Relaxed structures from a DFT study of the Rh vacancy on Si-terminated MnP-type RhSi(011)

They can include metastable forms and reference structures, such as a clean host or a free molecule. Learned potentials proposed many of the starting structures, and made any amorphous part.

A slab (Rh55Si56), relaxed in r2SCAN with the first 48 atoms held:
111
Lattice="11.0889 -7.0875 0 11.0889 7.0875 0 0 0 24" pbc="T T F"
Rh 5.533 -3.215 6.5
Rh 11.077 -3.215 6.5
Rh 16.622 -3.215 6.5
Rh 2.784 0.329 6.5
Rh 8.328 0.329 6.5
Rh 13.873 0.329 6.5
Rh 19.417 0.329 6.5
Rh 11.077 3.872 6.5
Si 12.842 -4.704 7.221
Si 6.564 -1.16 7.221
Si 12.108 -1.16 7.221
Si 17.652 -1.16 7.221
Si 7.298 2.383 7.221
Si 12.842 2.383 7.221
Si 18.387 2.383 7.221
Si 12.108 5.927 7.221
Si 9.336 -3.378 8.295
Si 14.88 -3.378 8.295
Si 4.526 0.166 8.295
Si 10.07 0.166 8.295
Si 15.614 0.166 8.295
Si 21.159 0.166 8.295
Si 9.336 3.71 8.295
Si 14.88 3.71 8.295
Rh 11.1 -4.867 9.017
Rh 2.761 -1.323 9.017
Rh 8.305 -1.323 9.017
Rh 13.85 -1.323 9.017
Rh 19.394 -1.323 9.017
Rh 5.556 2.221 9.017
Rh 11.1 2.221 9.017
Rh 16.645 2.221 9.017
Rh 5.533 -1.868 9.281
Rh 11.077 -1.868 9.281
Rh 16.622 -1.868 9.281
Rh 2.784 1.676 9.281
Rh 8.328 1.676 9.281
Rh 13.873 1.676 9.281
Rh 19.417 1.676 9.281
Rh 11.077 5.219 9.281
Si 7.298 -3.357 10.002
Si 12.842 -3.357 10.002
Si 1.019 0.186 10.002
Si 6.564 0.186 10.002
Si 12.108 0.186 10.002
Si 17.652 0.186 10.002
Si 7.298 3.73 10.002
Si 12.842 3.73 10.002
Si 10.062 -5.53 11.109
Si 3.798 -1.984 11.113
Si 9.337 -1.978 11.111
Si 14.891 -1.977 11.108
Si 4.527 1.564 11.114
Si 10.063 1.563 11.114
Si 15.611 1.564 11.113
Si 9.335 5.113 11.116
Rh 5.549 -3.478 11.844
Rh 16.647 -3.472 11.836
Rh 2.77 0.062 11.841
Rh 8.311 0.062 11.839
Rh 13.852 0.064 11.837
Rh 11.097 3.609 11.84
Rh 11.091 -3.491 11.852
Rh 19.405 0.079 11.855
Rh 8.325 -4.01 12.012
Rh 13.874 -4.007 12.017
Rh 5.538 -0.468 12.029
Rh 11.078 -0.475 12.029
Rh 16.628 -0.464 12.026
Rh 8.328 3.078 12.031
Rh 13.87 3.066 12.022
Rh 11.087 6.623 12.041
Si 12.118 -5.508 12.767
Si 7.297 -1.963 12.806
Si 12.844 -1.952 12.786
Si 18.398 -1.953 12.797
Si 6.56 1.585 12.799
Si 12.108 1.581 12.803
Si 17.642 1.588 12.799
Si 12.85 5.119 12.794
Si 9.967 -4.014 13.95
Si 15.557 -4.03 13.965
Si 3.85 -0.499 13.987
Si 9.393 -0.476 13.977
Si 14.949 -0.469 13.976
Si 20.581 -0.408 13.976
Si 9.999 3.051 13.977
Si 15.549 3.067 13.989
Rh 2.603 1.56 14.497
Rh 19.351 1.589 14.523
Rh 5.622 -1.957 14.59
Rh 11.164 -1.971 14.596
Rh 16.717 -1.954 14.563
Rh 8.226 1.582 14.58
Rh 13.783 1.576 14.587
Rh 11.169 5.143 14.556
Rh 8.332 -2.516 14.845
Rh 13.877 -2.521 14.799
Rh 5.503 1.033 14.826
Rh 11.068 1.02 14.835
Rh 16.631 1.033 14.849
Rh 8.349 4.583 14.821
Rh 13.867 4.566 14.824
Si 12.114 -4.037 15.145
Si 1.667 -0.425 15.224
Si 6.554 -3.996 15.338
Si 12.843 -0.463 15.32
Si 18.414 -0.456 15.257
Si 7.287 -0.449 15.316
Si 6.568 3.099 15.3
Si 12.102 3.079 15.305

A slab (Rh55Si56), relaxed in r2SCAN with the first 48 atoms held:
111
Lattice="11.0889 -7.0875 0 11.0889 7.0875 0 0 0 24" pbc="T T F"
Rh 5.533 -3.215 6.5
Rh 11.077 -3.215 6.5
Rh 16.622 -3.215 6.5
Rh 2.784 0.329 6.5
Rh 8.328 0.329 6.5
Rh 13.873 0.329 6.5
Rh 19.417 0.329 6.5
Rh 11.077 3.872 6.5
Si 12.842 -4.704 7.221
Si 6.564 -1.16 7.221
Si 12.108 -1.16 7.221
Si 17.652 -1.16 7.221
Si 7.298 2.383 7.221
Si 12.842 2.383 7.221
Si 18.387 2.383 7.221
Si 12.108 5.927 7.221
Si 9.336 -3.378 8.295
Si 14.88 -3.378 8.295
Si 4.526 0.166 8.295
Si 10.07 0.166 8.295
Si 15.614 0.166 8.295
Si 21.159 0.166 8.295
Si 9.336 3.71 8.295
Si 14.88 3.71 8.295
Rh 11.1 -4.867 9.017
Rh 2.761 -1.323 9.017
Rh 8.305 -1.323 9.017
Rh 13.85 -1.323 9.017
Rh 19.394 -1.323 9.017
Rh 5.556 2.221 9.017
Rh 11.1 2.221 9.017
Rh 16.645 2.221 9.017
Rh 5.533 -1.868 9.281
Rh 11.077 -1.868 9.281
Rh 16.622 -1.868 9.281
Rh 2.784 1.676 9.281
Rh 8.328 1.676 9.281
Rh 13.873 1.676 9.281
Rh 19.417 1.676 9.281
Rh 11.077 5.219 9.281
Si 7.298 -3.357 10.002
Si 12.842 -3.357 10.002
Si 1.019 0.186 10.002
Si 6.564 0.186 10.002
Si 12.108 0.186 10.002
Si 17.652 0.186 10.002
Si 7.298 3.73 10.002
Si 12.842 3.73 10.002
Si 10.069 -5.524 11.116
Si 3.797 -1.984 11.11
Si 9.338 -1.979 11.112
Si 14.891 -1.977 11.12
Si 4.522 1.569 11.123
Si 10.064 1.568 11.114
Si 15.612 1.572 11.112
Si 9.338 5.103 11.113
Rh 5.553 -3.473 11.845
Rh 11.107 -3.472 11.821
Rh 16.638 -3.48 11.845
Rh 2.767 0.07 11.834
Rh 8.31 0.065 11.839
Rh 13.855 0.074 11.831
Rh 19.402 0.068 11.835
Rh 11.094 3.612 11.849
Rh 8.332 -4.009 12.024
Rh 5.537 -0.472 12.013
Rh 11.079 -0.465 12.016
Rh 16.625 -0.464 12.02
Rh 8.322 3.071 12.032
Rh 13.87 3.082 12.034
Rh 11.082 6.613 12.022
Rh 13.874 -4.039 12.075
Si 12.133 -5.526 12.772
Si 7.303 -1.953 12.799
Si 18.381 -1.96 12.783
Si 12.835 -1.944 12.763
Si 6.56 1.574 12.815
Si 12.107 1.585 12.802
Si 17.655 1.586 12.795
Si 12.843 5.134 12.787
Si 3.877 -0.391 13.94
Si 15.494 -4.124 13.996
Si 10.023 -4.016 13.968
Si 9.4 -0.468 13.984
Si 14.954 -0.454 13.96
Si 20.489 -0.472 13.965
Si 10.002 3.057 13.987
Si 15.556 3.079 13.98
Rh 16.695 -1.975 14.535
Rh 5.616 -1.945 14.564
Rh 11.179 -1.95 14.557
Rh 8.24 1.585 14.596
Rh 13.794 1.605 14.591
Rh 19.349 1.584 14.556
Rh 11.151 5.126 14.565
Rh 11.183 -6.059 14.818
Rh 13.89 -2.563 14.753
Rh 8.343 -2.522 14.823
Rh 11.083 1.035 14.838
Rh 16.626 1.038 14.835
Rh 8.322 4.571 14.813
Rh 13.883 4.622 14.829
Rh 5.52 1.019 14.853
Si 12.17 -4.026 15.213
Si 6.576 -3.994 15.3
Si 1.709 -0.48 15.293
Si 7.312 -0.471 15.336
Si 12.855 -0.463 15.28
Si 18.375 -0.467 15.286
Si 6.546 3.09 15.284
Si 12.12 3.099 15.306

A slab (Rh55Si56), relaxed in r2SCAN with the first 48 atoms held:
111
Lattice="11.0889 -7.0875 0 11.0889 7.0875 0 0 0 24" pbc="T T F"
Rh 5.533 -3.215 6.5
Rh 11.077 -3.215 6.5
Rh 16.622 -3.215 6.5
Rh 2.784 0.329 6.5
Rh 8.328 0.329 6.5
Rh 13.873 0.329 6.5
Rh 19.417 0.329 6.5
Rh 11.077 3.872 6.5
Si 12.842 -4.704 7.221
Si 6.564 -1.16 7.221
Si 12.108 -1.16 7.221
Si 17.652 -1.16 7.221
Si 7.298 2.383 7.221
Si 12.842 2.383 7.221
Si 18.387 2.383 7.221
Si 12.108 5.927 7.221
Si 9.336 -3.378 8.295
Si 14.88 -3.378 8.295
Si 4.526 0.166 8.295
Si 10.07 0.166 8.295
Si 15.614 0.166 8.295
Si 21.159 0.166 8.295
Si 9.336 3.71 8.295
Si 14.88 3.71 8.295
Rh 11.1 -4.867 9.017
Rh 2.761 -1.323 9.017
Rh 8.305 -1.323 9.017
Rh 13.85 -1.323 9.017
Rh 19.394 -1.323 9.017
Rh 5.556 2.221 9.017
Rh 11.1 2.221 9.017
Rh 16.645 2.221 9.017
Rh 5.533 -1.868 9.281
Rh 11.077 -1.868 9.281
Rh 16.622 -1.868 9.281
Rh 2.784 1.676 9.281
Rh 8.328 1.676 9.281
Rh 13.873 1.676 9.281
Rh 19.417 1.676 9.281
Rh 11.077 5.219 9.281
Si 7.298 -3.357 10.002
Si 12.842 -3.357 10.002
Si 1.019 0.186 10.002
Si 6.564 0.186 10.002
Si 12.108 0.186 10.002
Si 17.652 0.186 10.002
Si 7.298 3.73 10.002
Si 12.842 3.73 10.002
Si 10.063 -5.544 11.087
Si 3.794 -1.966 11.124
Si 9.329 -1.957 11.103
Si 14.883 -1.98 11.111
Si 4.536 1.566 11.114
Si 10.066 1.571 11.118
Si 15.607 1.571 11.121
Si 9.343 5.119 11.115
Rh 5.554 -3.47 11.849
Rh 11.094 -3.466 11.765
Rh 16.64 -3.454 11.847
Rh 2.769 0.072 11.837
Rh 11.104 3.62 11.843
Rh 13.855 0.043 11.867
Rh 8.318 0.069 11.871
Rh 19.4 0.072 11.851
Rh 8.31 -4.031 12.043
Rh 13.868 -4.018 12.039
Rh 11.088 -0.467 12.035
Rh 16.625 -0.458 12.027
Rh 5.542 -0.449 12.049
Rh 8.332 3.088 12.033
Rh 13.873 3.078 12.031
Rh 11.081 6.644 12.055
Si 12.117 -5.485 12.838
Si 7.305 -1.958 12.819
Si 12.835 -1.986 12.834
Si 18.408 -1.945 12.806
Si 6.571 1.599 12.799
Si 12.116 1.598 12.795
Si 17.643 1.58 12.819
Si 12.851 5.147 12.83
Si 10.024 -4.057 13.716
Si 15.496 -3.985 13.924
Si 9.42 -0.506 13.996
Si 14.979 -0.474 13.975
Si 3.841 -0.436 13.991
Si 20.498 -0.412 14.002
Si 10.015 3.103 13.979
Si 15.525 3.095 13.98
Rh 11.133 -2.036 14.531
Rh 16.707 -1.956 14.528
Rh 2.695 1.536 14.508
Rh 5.645 -1.934 14.585
Rh 8.261 1.593 14.569
Rh 13.788 1.589 14.606
Rh 11.181 5.168 14.624
Rh 11.083 1.045 14.809
Rh 5.541 1.063 14.833
Rh 19.368 1.645 14.762
Rh 11.004 -5.962 14.875
Rh 8.371 -2.542 14.935
Rh 16.638 1.043 14.854
Rh 8.342 4.606 14.856
Rh 13.884 4.635 14.874
Si 12.811 -0.549 15.067
Si 6.507 -3.964 15.338
Si 7.312 -0.438 15.31
Si 6.573 3.101 15.253
Si 12.129 3.107 15.313
Si 1.724 -0.388 15.411
Si 18.403 -0.439 15.368
Si 10.078 -4.049 16.04

A slab (Rh55Si56), relaxed in r2SCAN with the first 48 atoms held:
111
Lattice="11.0889 -7.0875 0 11.0889 7.0875 0 0 0 24" pbc="T T F"
Rh 5.533 -3.215 6.5
Rh 11.077 -3.215 6.5
Rh 16.622 -3.215 6.5
Rh 2.784 0.329 6.5
Rh 8.328 0.329 6.5
Rh 13.873 0.329 6.5
Rh 19.417 0.329 6.5
Rh 11.077 3.872 6.5
Si 12.842 -4.704 7.221
Si 6.564 -1.16 7.221
Si 12.108 -1.16 7.221
Si 17.652 -1.16 7.221
Si 7.298 2.383 7.221
Si 12.842 2.383 7.221
Si 18.387 2.383 7.221
Si 12.108 5.927 7.221
Si 9.336 -3.378 8.295
Si 14.88 -3.378 8.295
Si 4.526 0.166 8.295
Si 10.07 0.166 8.295
Si 15.614 0.166 8.295
Si 21.159 0.166 8.295
Si 9.336 3.71 8.295
Si 14.88 3.71 8.295
Rh 11.1 -4.867 9.017
Rh 2.761 -1.323 9.017
Rh 8.305 -1.323 9.017
Rh 13.85 -1.323 9.017
Rh 19.394 -1.323 9.017
Rh 5.556 2.221 9.017
Rh 11.1 2.221 9.017
Rh 16.645 2.221 9.017
Rh 5.533 -1.868 9.281
Rh 11.077 -1.868 9.281
Rh 16.622 -1.868 9.281
Rh 2.784 1.676 9.281
Rh 8.328 1.676 9.281
Rh 13.873 1.676 9.281
Rh 19.417 1.676 9.281
Rh 11.077 5.219 9.281
Si 7.298 -3.357 10.002
Si 12.842 -3.357 10.002
Si 1.019 0.186 10.002
Si 6.564 0.186 10.002
Si 12.108 0.186 10.002
Si 17.652 0.186 10.002
Si 7.298 3.73 10.002
Si 12.842 3.73 10.002
Si 10.032 -5.509 11.091
Si 3.785 -1.963 11.117
Si 9.323 -1.967 11.108
Si 14.89 -1.961 11.11
Si 4.514 1.573 11.095
Si 10.062 1.581 11.113
Si 15.614 1.581 11.125
Si 9.329 5.112 11.119
Rh 16.635 -3.464 11.787
Rh 11.107 -3.444 11.835
Rh 8.3 0.087 11.838
Rh 5.547 -3.459 11.852
Rh 2.758 0.1 11.901
Rh 13.857 0.076 11.856
Rh 19.409 0.077 11.863
Rh 11.084 3.609 11.862
Rh 8.337 -3.99 12.034
Rh 11.068 -0.453 11.994
Rh 5.523 -0.44 12.045
Rh 8.314 3.095 12.046
Rh 11.082 6.603 12.016
Rh 13.874 -4.048 12.138
Rh 16.634 -0.454 12.056
Rh 13.86 3.099 12.051
Si 11.985 -5.481 12.71
Si 7.292 -1.94 12.791
Si 12.823 -1.928 12.752
Si 18.39 -1.944 12.832
Si 6.553 1.611 12.786
Si 12.097 1.576 12.825
Si 17.676 1.604 12.801
Si 12.824 5.126 12.814
Si 15.649 -3.9 13.918
Si 3.856 -0.543 13.952
Si 14.942 -0.493 14.008
Si 9.396 -0.44 13.964
Si 20.571 -0.41 13.997
Si 9.997 3.057 13.993
Si 15.564 3.053 13.99
Si 10.142 -4.021 14.072
Rh 11.132 -1.921 14.45
Si 2.756 1.606 14.366
Rh 5.631 -1.948 14.599
Rh 8.192 1.602 14.59
Rh 13.783 1.563 14.592
Rh 19.402 1.622 14.581
Rh 11.169 5.123 14.603
Rh 13.873 -2.524 14.695
Rh 16.747 -1.911 14.662
Rh 11.273 -6.035 14.832
Rh 8.358 -2.497 14.786
Rh 16.654 1.038 14.826
Rh 5.437 1.088 14.8
Rh 11.067 1.033 14.887
Rh 8.358 4.599 14.851
Rh 13.89 4.571 14.857
Si 6.598 -3.994 15.298
Si 7.279 -0.442 15.295
Si 18.46 -0.411 15.325
Si 12.115 3.071 15.326
Si 12.817 -0.519 15.351
Si 6.58 3.12 15.367
Si 1.718 -0.558 15.464

A slab (Rh55Si56), relaxed in r2SCAN with the first 48 atoms held:
111
Lattice="11.0889 -7.0875 0 11.0889 7.0875 0 0 0 24" pbc="T T F"
Rh 5.533 -3.215 6.5
Rh 11.077 -3.215 6.5
Rh 16.622 -3.215 6.5
Rh 2.784 0.329 6.5
Rh 8.328 0.329 6.5
Rh 13.873 0.329 6.5
Rh 19.417 0.329 6.5
Rh 11.077 3.872 6.5
Si 12.842 -4.704 7.221
Si 6.564 -1.16 7.221
Si 12.108 -1.16 7.221
Si 17.652 -1.16 7.221
Si 7.298 2.383 7.221
Si 12.842 2.383 7.221
Si 18.387 2.383 7.221
Si 12.108 5.927 7.221
Si 9.336 -3.378 8.295
Si 14.88 -3.378 8.295
Si 4.526 0.166 8.295
Si 10.07 0.166 8.295
Si 15.614 0.166 8.295
Si 21.159 0.166 8.295
Si 9.336 3.71 8.295
Si 14.88 3.71 8.295
Rh 11.1 -4.867 9.017
Rh 2.761 -1.323 9.017
Rh 8.305 -1.323 9.017
Rh 13.85 -1.323 9.017
Rh 19.394 -1.323 9.017
Rh 5.556 2.221 9.017
Rh 11.1 2.221 9.017
Rh 16.645 2.221 9.017
Rh 5.533 -1.868 9.281
Rh 11.077 -1.868 9.281
Rh 16.622 -1.868 9.281
Rh 2.784 1.676 9.281
Rh 8.328 1.676 9.281
Rh 13.873 1.676 9.281
Rh 19.417 1.676 9.281
Rh 11.077 5.219 9.281
Si 7.298 -3.357 10.002
Si 12.842 -3.357 10.002
Si 1.019 0.186 10.002
Si 6.564 0.186 10.002
Si 12.108 0.186 10.002
Si 17.652 0.186 10.002
Si 7.298 3.73 10.002
Si 12.842 3.73 10.002
Si 10.062 -5.534 11.098
Si 3.793 -1.961 11.13
Si 14.916 -1.962 11.101
Si 9.322 -1.941 11.118
Si 4.547 1.569 11.112
Si 10.047 1.603 11.122
Si 15.613 1.588 11.128
Si 9.335 5.14 11.121
Rh 11.094 -3.444 11.746
Rh 2.769 0.072 11.834
Rh 11.096 3.647 11.838
Rh 5.549 -3.457 11.874
Rh 16.646 -3.441 11.858
Rh 8.319 0.083 11.882
Rh 13.85 0.061 11.885
Rh 19.399 0.087 11.859
Rh 8.305 -4.035 12.031
Rh 13.892 -4.048 12.023
Rh 5.544 -0.444 12.045
Rh 16.622 -0.436 12.041
Rh 8.326 3.109 12.046
Rh 13.868 3.094 12.043
Rh 11.077 -0.451 12.088
Rh 11.082 6.665 12.069
Si 12.841 -1.992 12.622
Si 12.123 -5.472 12.84
Si 18.406 -1.92 12.822
Si 6.558 1.612 12.81
Si 12.101 1.643 12.766
Si 17.641 1.599 12.839
Si 7.303 -1.954 12.856
Si 12.842 5.162 12.852
Si 9.908 -3.797 13.745
Si 15.478 -3.913 13.969
Si 9.391 -0.483 14.041
Si 3.821 -0.386 13.991
Si 14.956 -0.43 14.019
Si 20.513 -0.323 14.026
Si 15.491 3.109 14.009
Si 10.002 3.18 13.989
Rh 12.061 -3.226 14.48
Rh 16.698 -1.898 14.547
Rh 5.611 -1.889 14.598
Rh 2.68 1.626 14.563
Rh 8.242 1.645 14.58
Rh 13.753 1.55 14.577
Rh 11.054 1.045 14.738
Rh 11.166 5.242 14.673
Si 12.502 -0.794 14.817
Rh 5.515 1.118 14.849
Rh 19.38 1.727 14.785
Rh 11.059 -5.881 14.895
Rh 16.633 1.089 14.876
Rh 8.334 4.667 14.88
Rh 13.862 4.659 14.901
Rh 8.359 -2.478 15.023
Si 7.267 -0.381 15.317
Si 12.112 3.123 15.308
Si 6.562 3.161 15.268
Si 6.478 -3.913 15.381
Si 18.409 -0.374 15.366
Si 1.731 -0.344 15.428
Si 10.15 -3.964 16.064

A slab (Rh55Si56), relaxed in r2SCAN with the first 48 atoms held:
111
Lattice="11.0889 -7.0875 0 11.0889 7.0875 0 0 0 24" pbc="T T F"
Rh 5.533 -3.215 6.5
Rh 11.077 -3.215 6.5
Rh 16.622 -3.215 6.5
Rh 2.784 0.329 6.5
Rh 8.328 0.329 6.5
Rh 13.873 0.329 6.5
Rh 19.417 0.329 6.5
Rh 11.077 3.872 6.5
Si 12.842 -4.704 7.221
Si 6.564 -1.16 7.221
Si 12.108 -1.16 7.221
Si 17.652 -1.16 7.221
Si 7.298 2.383 7.221
Si 12.842 2.383 7.221
Si 18.387 2.383 7.221
Si 12.108 5.927 7.221
Si 9.336 -3.378 8.295
Si 14.88 -3.378 8.295
Si 4.526 0.166 8.295
Si 10.07 0.166 8.295
Si 15.614 0.166 8.295
Si 21.159 0.166 8.295
Si 9.336 3.71 8.295
Si 14.88 3.71 8.295
Rh 11.1 -4.867 9.017
Rh 2.761 -1.323 9.017
Rh 8.305 -1.323 9.017
Rh 13.85 -1.323 9.017
Rh 19.394 -1.323 9.017
Rh 5.556 2.221 9.017
Rh 11.1 2.221 9.017
Rh 16.645 2.221 9.017
Rh 5.533 -1.868 9.281
Rh 11.077 -1.868 9.281
Rh 16.622 -1.868 9.281
Rh 2.784 1.676 9.281
Rh 8.328 1.676 9.281
Rh 13.873 1.676 9.281
Rh 19.417 1.676 9.281
Rh 11.077 5.219 9.281
Si 7.298 -3.357 10.002
Si 12.842 -3.357 10.002
Si 1.019 0.186 10.002
Si 6.564 0.186 10.002
Si 12.108 0.186 10.002
Si 17.652 0.186 10.002
Si 7.298 3.73 10.002
Si 12.842 3.73 10.002
Si 10.057 -5.51 11.122
Si 3.788 -1.979 11.106
Si 9.343 -1.985 11.124
Si 14.887 -1.971 11.108
Si 4.535 1.583 11.116
Si 10.065 1.579 11.118
Si 15.595 1.575 11.109
Si 9.331 5.091 11.098
Rh 5.553 -3.451 11.833
Rh 16.649 -3.467 11.845
Rh 2.777 0.077 11.841
Rh 8.31 0.075 11.831
Rh 19.407 0.063 11.789
Rh 11.08 -3.505 11.924
Rh 13.856 0.072 11.853
Rh 11.097 3.617 11.853
Rh 13.882 -3.989 12.013
Rh 5.532 -0.45 12.006
Rh 11.077 -0.467 12.032
Rh 16.63 -0.481 12.024
Rh 13.873 3.081 12.028
Rh 11.092 6.617 12.024
Rh 8.305 -4.043 12.145
Rh 8.326 3.097 12.052
Si 17.606 1.569 12.731
Si 12.152 -5.518 12.768
Si 7.269 -1.923 12.757
Si 12.85 -1.946 12.797
Si 18.385 -1.933 12.843
Si 6.559 1.594 12.841
Si 12.109 1.592 12.809
Si 12.862 5.137 12.796
Si 20.574 -0.437 13.827
Si 9.913 -4.115 14.049
Si 15.598 -3.947 13.991
Si 14.964 -0.451 14.003
Si 3.9 -0.44 13.997
Si 9.406 -0.4 13.962
Si 9.994 3.104 14.003
Si 15.611 3.079 14.012
Rh 5.608 -1.924 14.492
Rh 2.659 1.602 14.485
Rh 11.154 -1.954 14.562
Rh 8.235 1.633 14.629
Rh 13.802 1.596 14.572
Rh 11.195 5.189 14.571
Rh 8.342 -2.469 14.726
Rh 16.753 -1.862 14.66
Rh 13.867 -2.509 14.824
Rh 16.709 1.092 14.815
Rh 13.902 4.602 14.805
Si 7.587 -4.71 14.917
Rh 5.531 1.108 14.903
Rh 11.083 1.057 14.854
Rh 8.375 4.695 14.863
Si 12.072 -4.074 15.119
Si 1.715 -0.383 15.226
Si 12.839 -0.451 15.314
Si 7.283 -0.445 15.339
Si 12.134 3.12 15.292
Si 6.61 3.178 15.342
Si 18.52 -0.28 15.414
Rh 9.44 -5.986 15.489

A slab (Rh55Si56), relaxed in r2SCAN with the first 48 atoms held:
111
Lattice="11.0889 -7.0875 0 11.0889 7.0875 0 0 0 24" pbc="T T F"
Rh 5.533 -3.215 6.5
Rh 11.077 -3.215 6.5
Rh 16.622 -3.215 6.5
Rh 2.784 0.329 6.5
Rh 8.328 0.329 6.5
Rh 13.873 0.329 6.5
Rh 19.417 0.329 6.5
Rh 11.077 3.872 6.5
Si 12.842 -4.704 7.221
Si 6.564 -1.16 7.221
Si 12.108 -1.16 7.221
Si 17.652 -1.16 7.221
Si 7.298 2.383 7.221
Si 12.842 2.383 7.221
Si 18.387 2.383 7.221
Si 12.108 5.927 7.221
Si 9.336 -3.378 8.295
Si 14.88 -3.378 8.295
Si 4.526 0.166 8.295
Si 10.07 0.166 8.295
Si 15.614 0.166 8.295
Si 21.159 0.166 8.295
Si 9.336 3.71 8.295
Si 14.88 3.71 8.295
Rh 11.1 -4.867 9.017
Rh 2.761 -1.323 9.017
Rh 8.305 -1.323 9.017
Rh 13.85 -1.323 9.017
Rh 19.394 -1.323 9.017
Rh 5.556 2.221 9.017
Rh 11.1 2.221 9.017
Rh 16.645 2.221 9.017
Rh 5.533 -1.868 9.281
Rh 11.077 -1.868 9.281
Rh 16.622 -1.868 9.281
Rh 2.784 1.676 9.281
Rh 8.328 1.676 9.281
Rh 13.873 1.676 9.281
Rh 19.417 1.676 9.281
Rh 11.077 5.219 9.281
Si 7.298 -3.357 10.002
Si 12.842 -3.357 10.002
Si 1.019 0.186 10.002
Si 6.564 0.186 10.002
Si 12.108 0.186 10.002
Si 17.652 0.186 10.002
Si 7.298 3.73 10.002
Si 12.842 3.73 10.002
Si 10.093 -5.517 11.13
Si 3.803 -1.992 11.114
Si 9.344 -1.965 11.118
Si 14.898 -1.987 11.104
Si 4.57 1.536 11.101
Si 10.073 1.571 11.121
Si 15.607 1.564 11.121
Si 9.348 5.133 11.122
Rh 11.117 -3.453 11.843
Rh 2.775 0.04 11.828
Rh 11.104 3.63 11.849
Rh 13.928 -4.126 11.869
Rh 5.552 -3.47 11.851
Rh 16.656 -3.454 11.856
Rh 13.861 0.014 11.893
Rh 8.321 0.076 11.854
Rh 19.41 0.083 11.868
Rh 8.329 -4.007 12.03
Rh 11.1 -0.464 12.044
Rh 16.628 -0.453 12.031
Rh 5.55 -0.445 12.049
Rh 8.335 3.088 12.036
Rh 13.874 3.058 12.036
Rh 11.098 6.664 12.082
Si 18.405 -1.95 12.812
Si 7.309 -1.948 12.814
Si 6.574 1.602 12.819
Si 12.105 1.6 12.808
Si 17.647 1.595 12.818
Si 12.851 5.131 12.813
Si 12.229 -5.487 12.865
Si 12.865 -2.028 12.881
Si 9.979 -3.999 13.888
Si 15.465 -4.007 13.923
Si 3.866 -0.389 13.942
Si 9.389 -0.439 13.994
Si 14.987 -0.424 13.97
Si 20.496 -0.426 14.008
Si 9.998 3.111 13.983
Si 15.539 3.12 13.989
Rh 13.175 -3.85 14.432
Rh 16.695 -1.928 14.53
Rh 5.617 -1.909 14.589
Rh 11.143 -1.937 14.614
Rh 8.234 1.63 14.598
Rh 13.787 1.632 14.635
Rh 19.335 1.625 14.601
Rh 11.155 5.165 14.609
Rh 5.488 1.076 14.843
Rh 11.068 1.083 14.836
Rh 11.117 -5.984 14.865
Rh 8.334 -2.481 14.864
Rh 16.62 1.067 14.87
Rh 8.327 4.61 14.874
Rh 13.882 4.683 14.882
Si 12.806 -0.452 15.128
Si 6.555 -3.953 15.324
Si 1.674 -0.412 15.326
Si 7.29 -0.413 15.337
Si 18.389 -0.425 15.346
Si 6.537 3.125 15.256
Si 12.115 3.14 15.331
Si 11.346 -3.88 15.94
